Relaxed structures: Fm-3m Fe3Si(111) on R-3c Al2O3(0001)

4 cells of Fe3Si(111) on 3 of Al2O3(0001), with [01-1] along [10-10]; the film is strained by +3.7% and +3.7% in the plane and −4.1% along its normal. The learned potential PET-MAD placed the film on the substrate, for up to three pairs of terminations. DFT then relaxed up to 6 Å on each side of the interface, with the rest of the substrate held and the rest of the film rigid, and the same atoms of each slab alone.

The interface (48 Al, 48 Fe, 72 O and 16 Si atoms), relaxed in r2SCAN+rVV10:
184
Lattice="0 8.2256 0 -7.1236 -4.1128 0 0 0 43.2" pbc="T T F"
Al -2.374 -1.37 7.077
Al -4.748 2.742 7.077
Al 0.001 2.742 7.077
O -6.32 -2.845 7.27
O -4.053 -1.332 7.269
O -6.249 0.062 7.27
O -1.5 0.062 7.27
O -3.945 1.268 7.27
O -6.427 2.781 7.269
O -1.678 2.781 7.269
O -3.874 4.175 7.27
O -1.571 5.381 7.27
Al -2.374 1.37 8.152
Al -4.749 5.483 8.152
Al 0 5.483 8.152
Al -4.749 0 8.416
Al 0 0 8.416
Al -2.374 4.112 8.416
O -5.489 -1.463 9.416
O -3.112 0.089 9.416
O -5.646 1.371 9.417
O -0.896 1.371 9.417
O -3.115 2.649 9.416
O -5.486 4.202 9.416
O -0.737 4.202 9.416
O -3.271 5.484 9.417
O -0.74 6.762 9.416
Al -4.749 2.741 10.291
Al 0 2.741 10.291
Al -2.374 6.854 10.291
Al -4.749 -2.742 10.748
Al -2.375 1.371 10.748
Al 0 5.484 10.748
O -6.396 -2.631 11.594
O -3.829 -1.371 11.594
O -6.396 -0.111 11.594
O -1.647 -0.111 11.594
O -4.022 1.482 11.594
O -6.203 2.742 11.594
O -1.454 2.742 11.594
O -4.022 4.001 11.594
O -1.647 5.595 11.594
Al -4.749 0 12.432
Al 0 0 12.432
Al -2.374 4.113 12.432
Al -2.374 -1.371 12.914
Al -4.749 2.742 12.914
Al 0 2.742 12.914
O -5.476 -1.259 13.752
O -3.295 0 13.752
O -5.476 1.26 13.752
O -0.727 1.259 13.752
O -3.102 2.853 13.752
O -5.669 4.113 13.752
O -0.92 4.113 13.752
O -3.102 5.372 13.752
O -0.727 6.966 13.752
Al -4.749 -2.742 14.59
Al -2.374 1.371 14.59
Al 0 5.484 14.59
Al -4.749 0 15.073
Al 0 0 15.073
Al -2.374 4.113 15.073
O -6.203 -2.742 15.911
O -4.022 -1.482 15.911
O -6.396 0.111 15.911
O -1.647 0.111 15.911
O -3.829 1.371 15.911
O -6.396 2.63 15.911
O -1.647 2.631 15.911
O -4.022 4.224 15.911
O -1.454 5.484 15.911
Al -2.374 -1.371 16.749
Al -4.749 2.742 16.749
Al 0 2.742 16.749
Al -4.749 -2.742 17.232
Al -2.374 1.371 17.232
Al 0 5.484 17.232
O -5.669 -1.371 18.07
O -3.102 -0.111 18.07
O -5.476 1.482 18.07
O -0.727 1.482 18.07
O -3.295 2.742 18.07
O -5.476 4.001 18.07
O -0.727 4.001 18.07
O -3.102 5.595 18.07
O -0.92 6.855 18.07
Al -4.768 0.026 18.933
Al -7.092 4.116 18.932
Al -2.388 4.084 18.932
Al -2.375 -1.371 19.229
Al -4.748 2.742 19.433
Al 0 2.742 19.435
O -6.383 -2.887 20.223
O -6.181 0.026 20.225
O -1.683 2.86 20.223
O -3.902 -1.302 20.3
O -1.554 -0.081 20.298
O -4.008 1.273 20.273
O -6.389 2.838 20.274
O -3.845 4.115 20.276
O -1.668 5.498 20.299
Al -7.083 1.37 21.303
Al -2.392 1.406 21.303
Al -4.769 5.452 21.303
Al -4.76 0.016 21.569
Al -7.105 4.115 21.568
Al -2.379 4.097 21.569
Al -2.372 -1.37 21.682
O -5.51 -1.427 22.285
O -0.856 1.373 22.283
O -0.755 4.169 22.286
O -3.147 0.045 22.388
O -3.213 5.479 22.39
O -0.76 6.815 22.389
O -5.597 1.329 22.505
O -3.1 2.715 22.502
O -5.55 4.185 22.502
Al -0.001 2.74 23
Al -4.748 2.744 23.271
Fe -2.387 6.834 24.411
Fe -5.923 -3.374 24.467
Fe -6 0.666 24.463
Fe -2.337 2.679 24.466
Fe -3.584 0.63 25.279
Fe -3.521 4.788 25.281
Fe -0.039 6.884 25.277
Fe -0.006 2.735 25.418
Fe -4.758 2.729 25.771
Fe -4.74 -1.4 25.871
Fe -1.216 0.674 25.875
Fe -1.187 4.811 25.875
Si -5.951 -3.424 26.829
Si -5.948 0.652 26.829
Si -2.366 2.744 26.828
Si -2.381 6.846 26.795
Fe -3.564 0.681 27.611
Fe -3.558 4.801 27.613
Fe -0.003 6.853 27.611
Fe -0.003 2.739 27.723
Fe -4.748 2.744 28.35
Fe -4.735 -1.373 28.384
Fe -1.196 0.675 28.385
Fe -1.191 4.813 28.384
Fe -2.376 6.851 29.144
Fe -5.934 0.687 29.151
Fe -2.379 2.741 29.154
Fe -5.936 4.793 29.154
Si -7.119 -1.365 30.009
Si -3.557 0.692 30.009
Si -7.119 2.748 30.009
Si -3.557 4.804 30.009
Fe -4.745 -1.365 30.785
Fe -1.183 0.692 30.785
Fe -4.745 2.748 30.785
Fe -1.183 4.804 30.785
Fe -5.932 -3.421 31.562
Fe -2.37 -1.365 31.562
Fe -5.932 0.691 31.562
Fe -2.37 2.748 31.562
Fe -7.119 -1.365 32.338
Fe -3.557 0.692 32.338
Fe -7.119 2.748 32.338
Fe -3.557 4.804 32.338
Si -4.745 -1.365 33.115
Si -1.183 0.692 33.115
Si -4.745 2.748 33.115
Si -1.183 4.804 33.115
Fe -5.932 -3.421 33.891
Fe -2.37 -1.365 33.891
Fe -5.932 0.691 33.891
Fe -2.37 2.748 33.891
Fe -7.119 -1.365 34.668
Fe -3.557 0.692 34.668
Fe -7.119 2.748 34.668
Fe -3.557 4.804 34.668
Fe -4.745 -1.365 35.444
Fe -1.183 0.692 35.444
Fe -4.745 2.748 35.444
Fe -1.183 4.804 35.444
Si -5.932 -3.421 36.221
Si -2.37 -1.365 36.221
Si -5.932 0.691 36.221
Si -2.37 2.748 36.221

The strained slab of Fm-3m Fe3Si(111) alone (48 Fe and 16 Si atoms), relaxed in r2SCAN+rVV10:
64
Lattice="0 8.2256 0 -7.1236 -4.1128 0 0 0 25.6" pbc="T T F"
Fe -5.949 0.675 6.862
Fe -2.387 2.731 6.862
Fe -5.949 4.787 6.862
Fe -2.387 6.844 6.862
Fe -3.572 0.673 7.702
Fe -0.01 2.73 7.702
Fe -3.572 4.786 7.702
Fe -0.01 6.843 7.702
Fe -4.759 -1.384 8.21
Fe -1.197 0.672 8.209
Fe -4.759 2.728 8.21
Fe -1.197 4.785 8.21
Si -5.948 0.669 9.259
Si -2.386 2.726 9.259
Si -5.948 4.782 9.259
Si -2.386 6.838 9.259
Fe -3.568 0.678 10.027
Fe -0.006 2.734 10.027
Fe -3.568 4.79 10.027
Fe -0.006 6.847 10.027
Fe -4.753 -1.375 10.774
Fe -1.192 0.681 10.774
Fe -4.753 2.737 10.774
Fe -1.192 4.794 10.774
Fe -5.943 0.677 11.57
Fe -2.381 2.734 11.57
Fe -5.943 4.79 11.57
Fe -2.381 6.847 11.57
Si -3.563 0.686 12.412
Si -0.002 2.743 12.412
Si -3.563 4.799 12.412
Si -0.002 6.855 12.412
Fe -4.751 -1.37 13.188
Fe -1.189 0.686 13.188
Fe -4.751 2.743 13.188
Fe -1.189 4.799 13.188
Fe -5.938 -3.427 13.965
Fe -2.376 -1.37 13.965
Fe -5.938 0.686 13.965
Fe -2.376 2.742 13.965
Fe -3.563 0.686 14.741
Fe -0.002 2.743 14.741
Fe -3.563 4.799 14.741
Fe -0.002 6.855 14.741
Si -4.751 -1.37 15.518
Si -1.189 0.686 15.518
Si -4.751 2.743 15.518
Si -1.189 4.799 15.518
Fe -5.938 -3.427 16.294
Fe -2.376 -1.37 16.294
Fe -5.938 0.686 16.294
Fe -2.376 2.742 16.294
Fe -3.563 0.686 17.071
Fe -0.002 2.743 17.071
Fe -3.563 4.799 17.071
Fe -0.002 6.855 17.071
Fe -4.751 -1.37 17.847
Fe -1.189 0.686 17.847
Fe -4.751 2.743 17.847
Fe -1.189 4.799 17.847
Si -5.938 -3.427 18.624
Si -2.376 -1.37 18.624
Si -5.938 0.686 18.624
Si -2.376 2.742 18.624

The interface (48 Al, 48 Fe, 72 O and 16 Si atoms), relaxed in r2SCAN+rVV10:
184
Lattice="0 8.2256 0 -7.1236 -4.1128 0 0 0 43.2" pbc="T T F"
Al -2.374 -1.37 7.076
Al -4.748 2.742 7.076
Al 0.001 2.742 7.076
O -6.32 -2.845 7.269
O -4.053 -1.332 7.268
O -6.249 0.062 7.269
O -1.5 0.062 7.269
O -3.945 1.268 7.269
O -6.427 2.781 7.268
O -1.678 2.781 7.268
O -3.874 4.175 7.269
O -1.571 5.381 7.269
Al -2.374 1.37 8.152
Al -4.749 5.483 8.152
Al 0 5.483 8.152
Al -4.749 0 8.415
Al 0 0 8.415
Al -2.374 4.112 8.415
O -5.489 -1.463 9.415
O -3.112 0.089 9.416
O -5.646 1.371 9.417
O -0.896 1.371 9.417
O -3.115 2.649 9.415
O -5.486 4.202 9.416
O -0.737 4.202 9.416
O -3.271 5.484 9.417
O -0.74 6.762 9.415
Al -4.749 2.741 10.29
Al 0 2.741 10.29
Al -2.374 6.854 10.29
Al -4.749 -2.742 10.747
Al -2.375 1.371 10.747
Al 0 5.484 10.747
O -6.396 -2.631 11.593
O -3.829 -1.371 11.593
O -6.396 -0.111 11.593
O -1.647 -0.111 11.593
O -4.022 1.482 11.593
O -6.203 2.742 11.593
O -1.454 2.742 11.593
O -4.022 4.001 11.593
O -1.647 5.595 11.593
Al -4.749 0 12.431
Al 0 0 12.431
Al -2.374 4.113 12.431
Al -2.374 -1.371 12.914
Al -4.749 2.742 12.914
Al 0 2.742 12.914
O -5.476 -1.259 13.752
O -3.295 0 13.752
O -5.476 1.26 13.752
O -0.727 1.259 13.752
O -3.102 2.853 13.752
O -5.669 4.113 13.752
O -0.92 4.113 13.752
O -3.102 5.372 13.752
O -0.727 6.966 13.752
Al -4.749 -2.742 14.59
Al -2.374 1.371 14.59
Al 0 5.484 14.59
Al -4.749 0 15.072
Al 0 0 15.072
Al -2.374 4.113 15.072
O -6.203 -2.742 15.91
O -4.022 -1.482 15.91
O -6.396 0.111 15.91
O -1.647 0.111 15.91
O -3.829 1.371 15.91
O -6.396 2.63 15.91
O -1.647 2.631 15.91
O -4.022 4.224 15.91
O -1.454 5.484 15.91
Al -2.374 -1.371 16.748
Al -4.749 2.742 16.748
Al 0 2.742 16.748
Al -4.749 -2.742 17.231
Al -2.374 1.371 17.231
Al 0 5.484 17.231
O -5.669 -1.371 18.069
O -3.102 -0.111 18.069
O -5.476 1.482 18.069
O -0.727 1.482 18.069
O -3.295 2.742 18.069
O -5.476 4.001 18.069
O -0.727 4.001 18.069
O -3.102 5.595 18.069
O -0.92 6.855 18.069
Al -4.716 0.002 18.93
Al -2.393 4.14 18.93
Al -0.015 8.196 18.93
Al 0 2.742 19.236
Al -2.374 -1.371 19.432
Al -4.749 2.742 19.434
O -4.009 1.227 20.221
O -6.432 2.858 20.219
O -3.807 4.14 20.221
O -6.417 -2.726 20.304
O -4.019 -1.276 20.265
O -6.303 -0.082 20.305
O -1.469 0.005 20.266
O -1.526 2.809 20.305
O -1.635 5.382 20.264
Al -2.393 1.336 21.3
Al -4.709 5.484 21.301
Al -0.021 5.518 21.3
Al -4.729 0.002 21.563
Al -2.387 4.128 21.564
Al -0.007 8.207 21.564
Al -7.123 -1.37 21.707
O -5.608 1.369 22.284
O -3.131 2.683 22.285
O -5.508 4.172 22.286
O -5.502 -1.408 22.398
O -0.841 1.357 22.399
O -0.779 4.164 22.397
O -3.165 0.06 22.479
O -3.219 5.452 22.48
O -0.74 6.824 22.479
Al -4.749 2.741 22.986
Al -2.376 6.852 23.252
Fe -0.015 2.715 24.43
Fe -3.547 0.748 24.459
Fe -7.075 2.679 24.457
Fe -3.635 4.775 24.466
Fe -4.749 -1.339 25.19
Fe -1.172 0.653 25.201
Fe -1.207 4.786 25.191
Fe -4.751 2.737 25.372
Si -2.38 6.844 25.925
Si -5.934 0.701 25.961
Si -2.385 2.738 25.955
Si -5.919 4.795 25.954
Fe -7.121 -1.368 26.73
Fe -3.553 0.692 26.767
Fe -7.12 2.747 26.765
Fe -3.557 4.808 26.768
Fe -4.751 -1.36 27.613
Fe -1.174 0.698 27.617
Fe -1.18 4.798 27.613
Fe -4.74 2.754 27.687
Fe -2.371 -1.368 28.349
Fe -5.935 -3.415 28.361
Fe -5.937 0.686 28.363
Fe -2.361 2.744 28.362
Si -7.115 -1.36 29.172
Si -3.558 0.701 29.166
Si -7.109 2.753 29.166
Si -3.559 4.798 29.167
Fe -4.743 -1.363 30.01
Fe -1.181 0.693 30.01
Fe -4.743 2.75 30.01
Fe -1.181 4.806 30.01
Fe -5.93 -3.42 30.786
Fe -2.368 -1.363 30.786
Fe -5.93 0.693 30.786
Fe -2.368 2.75 30.786
Fe -7.117 -1.363 31.563
Fe -3.555 0.693 31.563
Fe -7.117 2.75 31.563
Fe -3.555 4.806 31.563
Si -4.743 -1.363 32.339
Si -1.181 0.693 32.339
Si -4.743 2.75 32.339
Si -1.181 4.806 32.339
Fe -5.93 -3.42 33.116
Fe -2.368 -1.363 33.116
Fe -5.93 0.693 33.116
Fe -2.368 2.75 33.116
Fe -7.117 -1.363 33.892
Fe -3.555 0.693 33.892
Fe -7.117 2.75 33.892
Fe -3.555 4.806 33.892
Fe -4.743 -1.363 34.669
Fe -1.181 0.693 34.669
Fe -4.743 2.75 34.669
Fe -1.181 4.806 34.669
Si -5.93 -3.42 35.445
Si -2.368 -1.363 35.445
Si -5.93 0.693 35.445
Si -2.368 2.75 35.445
Fe -7.117 -1.363 36.222
Fe -3.555 0.693 36.222
Fe -7.117 2.75 36.222
Fe -3.555 4.806 36.222

The strained slab of Fm-3m Fe3Si(111) alone (48 Fe and 16 Si atoms), relaxed in r2SCAN+rVV10:
64
Lattice="0 8.2256 0 -7.1236 -4.1128 0 0 0 25.6" pbc="T T F"
Fe -3.564 0.675 6.952
Fe -0.002 2.732 6.952
Fe -3.564 4.788 6.952
Fe -0.002 6.845 6.952
Fe -4.748 -1.376 7.686
Fe -1.187 0.681 7.686
Fe -4.748 2.737 7.686
Fe -1.187 4.793 7.686
Si -5.936 0.681 8.313
Si -2.374 2.737 8.313
Si -5.936 4.793 8.313
Si -2.374 6.85 8.313
Fe -7.121 -1.371 9.215
Fe -3.559 0.685 9.215
Fe -7.121 2.742 9.215
Fe -3.559 4.798 9.215
Fe -4.742 -1.364 10.042
Fe -1.18 0.692 10.042
Fe -4.742 2.749 10.042
Fe -1.18 4.805 10.042
Fe -5.931 -3.423 10.757
Fe -2.369 -1.366 10.757
Fe -5.931 0.69 10.757
Fe -2.369 2.746 10.757
Si -7.117 -1.365 11.586
Si -3.555 0.692 11.586
Si -7.117 2.748 11.586
Si -3.555 4.804 11.586
Fe -4.743 -1.367 12.412
Fe -1.181 0.69 12.412
Fe -4.743 2.746 12.412
Fe -1.181 4.803 12.412
Fe -5.93 -3.423 13.188
Fe -2.369 -1.367 13.188
Fe -5.93 0.69 13.188
Fe -2.369 2.746 13.188
Fe -7.118 -1.367 13.965
Fe -3.556 0.69 13.965
Fe -7.118 2.746 13.965
Fe -3.556 4.803 13.965
Si -4.743 -1.367 14.741
Si -1.181 0.69 14.741
Si -4.743 2.746 14.741
Si -1.181 4.803 14.741
Fe -5.93 -3.423 15.518
Fe -2.369 -1.367 15.518
Fe -5.93 0.69 15.518
Fe -2.369 2.746 15.518
Fe -7.118 -1.367 16.294
Fe -3.556 0.69 16.294
Fe -7.118 2.746 16.294
Fe -3.556 4.803 16.294
Fe -4.743 -1.367 17.071
Fe -1.181 0.69 17.071
Fe -4.743 2.746 17.071
Fe -1.181 4.803 17.071
Si -5.93 -3.423 17.847
Si -2.369 -1.367 17.847
Si -5.93 0.69 17.847
Si -2.369 2.746 17.847
Fe -7.118 -1.367 18.624
Fe -3.556 0.69 18.624
Fe -7.118 2.746 18.624
Fe -3.556 4.803 18.624

The interface (48 Al, 48 Fe, 72 O and 16 Si atoms), relaxed in r2SCAN+rVV10:
184
Lattice="0 8.2256 0 -7.1236 -4.1128 0 0 0 43.2" pbc="T T F"
Al -2.374 -1.37 6.845
Al -4.748 2.742 6.845
Al 0.001 2.742 6.845
O -6.32 -2.845 7.037
O -4.053 -1.332 7.037
O -6.249 0.062 7.037
O -1.5 0.062 7.037
O -3.945 1.268 7.037
O -6.427 2.781 7.037
O -1.678 2.781 7.037
O -3.874 4.175 7.037
O -1.571 5.381 7.037
Al -2.374 1.37 7.92
Al -4.749 5.483 7.92
Al 0 5.483 7.92
Al -4.749 0 8.183
Al 0 0 8.183
Al -2.374 4.112 8.183
O -5.489 -1.463 9.183
O -3.112 0.089 9.184
O -5.646 1.371 9.185
O -0.896 1.371 9.185
O -3.115 2.649 9.183
O -5.486 4.202 9.184
O -0.737 4.202 9.184
O -3.271 5.484 9.185
O -0.74 6.762 9.183
Al -4.749 2.741 10.059
Al 0 2.741 10.059
Al -2.374 6.854 10.059
Al -4.749 -2.742 10.515
Al -2.375 1.371 10.515
Al 0 5.484 10.515
O -6.396 -2.631 11.361
O -3.829 -1.371 11.361
O -6.396 -0.111 11.361
O -1.647 -0.111 11.361
O -4.022 1.482 11.361
O -6.203 2.742 11.361
O -1.454 2.742 11.361
O -4.022 4.001 11.361
O -1.647 5.595 11.361
Al -4.749 0 12.199
Al 0 0 12.199
Al -2.374 4.113 12.199
Al -2.374 -1.371 12.682
Al -4.749 2.742 12.682
Al 0 2.742 12.682
O -5.476 -1.259 13.52
O -3.295 0 13.52
O -5.476 1.26 13.52
O -0.727 1.259 13.52
O -3.102 2.853 13.52
O -5.669 4.113 13.52
O -0.92 4.113 13.52
O -3.102 5.372 13.52
O -0.727 6.966 13.52
Al -4.749 -2.742 14.358
Al -2.374 1.371 14.358
Al 0 5.484 14.358
Al -4.749 0 14.841
Al 0 0 14.841
Al -2.374 4.113 14.841
O -6.203 -2.742 15.678
O -4.022 -1.482 15.678
O -6.396 0.111 15.678
O -1.647 0.111 15.678
O -3.829 1.371 15.678
O -6.396 2.63 15.678
O -1.647 2.631 15.678
O -4.022 4.224 15.678
O -1.454 5.484 15.678
Al -2.374 -1.371 16.517
Al -4.749 2.742 16.517
Al 0 2.742 16.517
Al -4.749 -2.742 16.999
Al -2.374 1.371 16.999
Al 0 5.484 16.999
O -5.669 -1.371 17.837
O -3.102 -0.111 17.837
O -5.476 1.482 17.837
O -0.727 1.482 17.837
O -3.295 2.742 17.837
O -5.476 4.001 17.837
O -0.727 4.001 17.837
O -3.102 5.595 17.837
O -0.92 6.855 17.837
Al -4.748 -0.003 18.675
Al 0 0 18.668
Al -2.373 4.117 18.666
Al -7.121 -1.368 19.145
Al -4.752 2.742 19.174
Al -2.375 6.852 19.162
O -6.384 -2.861 19.979
O -3.984 -1.266 20.049
O -6.204 0.025 19.977
O -1.495 -0.016 20.033
O -3.993 1.26 20.048
O -6.408 2.827 20.018
O -1.667 2.842 19.968
O -3.851 4.127 20.021
O -1.649 5.397 20.012
Al -4.769 -2.749 20.994
Al -7.121 1.359 20.984
Al -2.359 1.41 20.952
Al -4.765 0.001 21.272
Al -2.386 4.108 21.253
Al -0.003 8.218 21.259
O -0.905 1.315 22.044
O -0.795 4.208 22.044
O -5.474 -1.429 22.05
O -5.607 1.32 22.191
O -3.099 2.697 22.173
O -5.564 4.192 22.192
O -3.255 5.386 22.239
O -0.687 6.819 22.235
O -3.243 0.083 22.418
Al -0.019 2.731 22.45
Al -4.757 2.747 22.795
Al -2.348 6.778 22.81
Si -3.392 0.428 24.245
Si -3.462 4.978 24.428
Si -0.226 6.835 24.426
Fe -5.869 0.76 24.726
Fe -2.483 2.715 24.706
Fe -5.906 4.732 24.692
Si -0.008 2.755 24.776
Fe -2.375 6.831 25.183
Fe -4.755 2.753 25.645
Fe -4.777 -1.39 25.764
Fe -1.175 0.692 25.757
Fe -1.179 4.748 25.768
Fe -3.58 0.685 26.623
Fe -7.119 2.713 26.713
Fe -3.568 4.759 26.708
Fe -0.004 2.706 26.911
Si -5.925 0.648 27.423
Si -2.399 2.696 27.409
Si -5.93 4.756 27.416
Si -2.377 6.808 27.501
Fe -4.758 2.694 28.144
Fe -4.763 -1.426 28.215
Fe -1.182 0.648 28.202
Fe -1.181 4.728 28.211
Fe -3.574 0.634 29.023
Fe -7.121 -1.447 29.138
Fe -7.117 2.681 29.057
Fe -3.575 4.721 29.054
Fe -5.945 0.611 29.864
Fe -2.384 2.667 29.864
Fe -5.945 4.724 29.864
Fe -2.384 6.78 29.864
Si -4.758 -1.446 30.64
Si -1.196 0.611 30.64
Si -4.758 2.667 30.64
Si -1.196 4.724 30.64
Fe -3.571 0.611 31.417
Fe -0.009 2.667 31.417
Fe -3.571 4.724 31.417
Fe -0.009 6.78 31.417
Fe -5.945 0.611 32.194
Fe -2.384 2.667 32.194
Fe -5.945 4.724 32.194
Fe -2.384 6.78 32.194
Fe -4.758 -1.446 32.97
Fe -1.196 0.611 32.97
Fe -4.758 2.667 32.97
Fe -1.196 4.724 32.97
Si -3.571 0.611 33.747
Si -0.009 2.667 33.747
Si -3.571 4.724 33.747
Si -0.009 6.78 33.747
Fe -5.945 0.611 34.523
Fe -2.384 2.667 34.523
Fe -5.945 4.724 34.523
Fe -2.384 6.78 34.523
Fe -4.758 -1.446 35.3
Fe -1.196 0.611 35.3
Fe -4.758 2.667 35.3
Fe -1.196 4.724 35.3
Fe -3.571 0.611 36.076
Fe -0.009 2.667 36.076
Fe -3.571 4.724 36.076
Fe -0.009 6.78 36.076

The strained slab of Fm-3m Fe3Si(111) alone (48 Fe and 16 Si atoms), relaxed in r2SCAN+rVV10:
64
Lattice="0 8.2256 0 -7.1236 -4.1128 0 0 0 25.6" pbc="T T F"
Si -6.909 -1.689 7.04
Si -3.347 0.367 7.04
Si -6.909 2.424 7.04
Si -3.347 4.48 7.04
Fe -5.723 0.364 7.454
Fe -2.161 2.421 7.454
Fe -5.723 4.477 7.454
Fe -2.161 6.533 7.454
Fe -4.531 -1.683 8.325
Fe -0.969 0.373 8.325
Fe -4.531 2.43 8.325
Fe -0.969 4.486 8.325
Fe -6.902 -1.677 9.297
Fe -3.34 0.379 9.297
Fe -6.902 2.436 9.297
Fe -3.34 4.492 9.297
Si -5.713 0.383 9.972
Si -2.151 2.44 9.972
Si -5.713 4.496 9.972
Si -2.151 6.552 9.972
Fe -4.527 -1.676 10.764
Fe -0.965 0.38 10.764
Fe -4.527 2.436 10.764
Fe -0.965 4.493 10.764
Fe -6.904 -1.681 11.623
Fe -3.343 0.375 11.623
Fe -6.904 2.432 11.623
Fe -3.343 4.488 11.623
Fe -5.722 0.367 12.412
Fe -2.16 2.423 12.412
Fe -5.722 4.48 12.412
Fe -2.16 6.536 12.412
Si -4.535 -1.689 13.188
Si -0.973 0.367 13.188
Si -4.535 2.423 13.188
Si -0.973 4.48 13.188
Fe -6.909 -1.69 13.965
Fe -3.348 0.367 13.965
Fe -6.909 2.423 13.965
Fe -3.348 4.48 13.965
Fe -5.722 0.367 14.741
Fe -2.16 2.423 14.741
Fe -5.722 4.48 14.741
Fe -2.16 6.536 14.741
Fe -4.535 -1.689 15.518
Fe -0.973 0.367 15.518
Fe -4.535 2.423 15.518
Fe -0.973 4.48 15.518
Si -6.909 -1.69 16.294
Si -3.348 0.367 16.294
Si -6.909 2.423 16.294
Si -3.348 4.48 16.294
Fe -5.722 0.367 17.071
Fe -2.16 2.423 17.071
Fe -5.722 4.48 17.071
Fe -2.16 6.536 17.071
Fe -4.535 -1.689 17.847
Fe -0.973 0.367 17.847
Fe -4.535 2.423 17.847
Fe -0.973 4.48 17.847
Fe -6.909 -1.69 18.624
Fe -3.348 0.367 18.624
Fe -6.909 2.423 18.624
Fe -3.348 4.48 18.624
